Relaxed surfaces of GeSi3 (P-3m1)

Miller indices refer to the conventional cell with roughly a = 3.9 Å, c = 38.0 Å. A slab's termination, or an adsorbate's site, needn't be the most stable one. Unless it was free, the lattice is the bulk crystal's, which may come from another functional.

A (0001) slab (12 Ge and 36 Si atoms), relaxed in r2SCAN+rVV10 with the first 34 atoms held:
48
Lattice="3.8804 0 0 0 6.721 0 0 0 49.4818" pbc="T T F"
Si 1.94 1.12 13.331
Si 0 4.481 13.331
Si 0 2.24 14.102
Si 1.94 5.601 14.102
Si 0 2.24 16.457
Si 1.94 5.601 16.457
Si 0 0 17.227
Si 1.94 3.361 17.227
Si 0 0 19.582
Si 1.94 3.361 19.582
Si 1.94 1.12 20.353
Si 0 4.481 20.353
Si 1.94 1.12 22.707
Si 0 4.481 22.707
Si 0 2.24 23.478
Si 1.94 5.601 23.478
Si 0 2.24 25.833
Si 1.94 5.601 25.833
Si 0 0 26.603
Si 1.94 3.361 26.603
Si 0 0 28.958
Si 1.94 3.361 28.958
Si 1.94 1.12 29.729
Si 0 4.481 29.729
Si 1.94 1.12 32.084
Si 0 4.481 32.084
Si 0 2.24 32.854
Si 1.94 5.601 32.854
Si 0 2.24 35.211
Si 1.94 5.601 35.211
Si 0 0 35.975
Si 1.94 3.361 35.975
Ge 0 0 38.371
Ge 1.94 3.361 38.371
Ge 0 1.056 6.26
Ge 1.94 2.212 7.071
Ge 1.94 4.457 7.903
Ge 0 5.932 7.915
Si 1.94 3.439 10.182
Si 0 6.678 10.208
Si 1.94 1.134 10.9
Si 0 4.481 11.034
Ge 0 4.5 39.223
Ge 1.94 1.073 39.3
Ge 0 5.203 41.568
Ge 1.94 6.67 41.612
Ge 1.94 2.209 42.365
Ge 0 3.35 43.213

A (0001) slab (12 Ge and 36 Si atoms), relaxed in r2SCAN+rVV10:
48
Lattice="3.8804 0 0 0 6.721 0 0 0 51.0583" pbc="T T F"
Ge 1.932 5.057 6.67
Ge 3.873 3.688 7.36
Ge 1.932 5.413 9.218
Ge 3.873 2.225 9.377
Ge 3.873 6.623 10.059
Ge 1.932 3.273 10.367
Si 3.873 6.675 12.515
Si 1.932 3.315 12.713
Si 1.932 1.047 13.35
Si 3.873 4.465 13.405
Si 1.932 1.049 15.715
Si 3.873 4.45 15.756
Si 3.873 2.187 16.478
Si 1.932 5.553 16.536
Si 3.873 2.189 18.843
Si 1.932 5.554 18.883
Si 1.932 3.306 19.627
Si 3.873 6.677 19.642
Si 1.932 3.308 21.986
Si 3.873 6.676 21.996
Si 1.932 1.072 22.768
Si 3.873 4.431 22.757
Si 1.932 1.072 25.121
Si 3.873 4.433 25.115
Si 3.873 2.193 25.889
Si 1.932 5.553 25.891
Si 3.873 2.194 28.243
Si 1.932 5.554 28.249
Si 1.932 3.311 29.015
Si 3.873 6.677 29.02
Si 1.932 3.31 31.369
Si 3.873 6.679 31.378
Si 3.873 4.434 32.13
Si 1.932 1.075 32.16
Si 1.932 1.077 34.523
Si 3.873 4.434 34.479
Si 3.873 2.212 35.287
Si 1.932 5.541 35.26
Si 1.932 5.527 37.614
Si 3.873 2.224 37.65
Si 3.873 6.681 38.307
Si 1.932 3.313 38.482
Ge 3.873 6.71 40.665
Ge 1.932 3.335 40.924
Ge 1.932 1.029 41.703
Ge 3.873 4.507 41.714
Ge 3.873 6.008 43.647
Ge 1.932 0.685 44.266
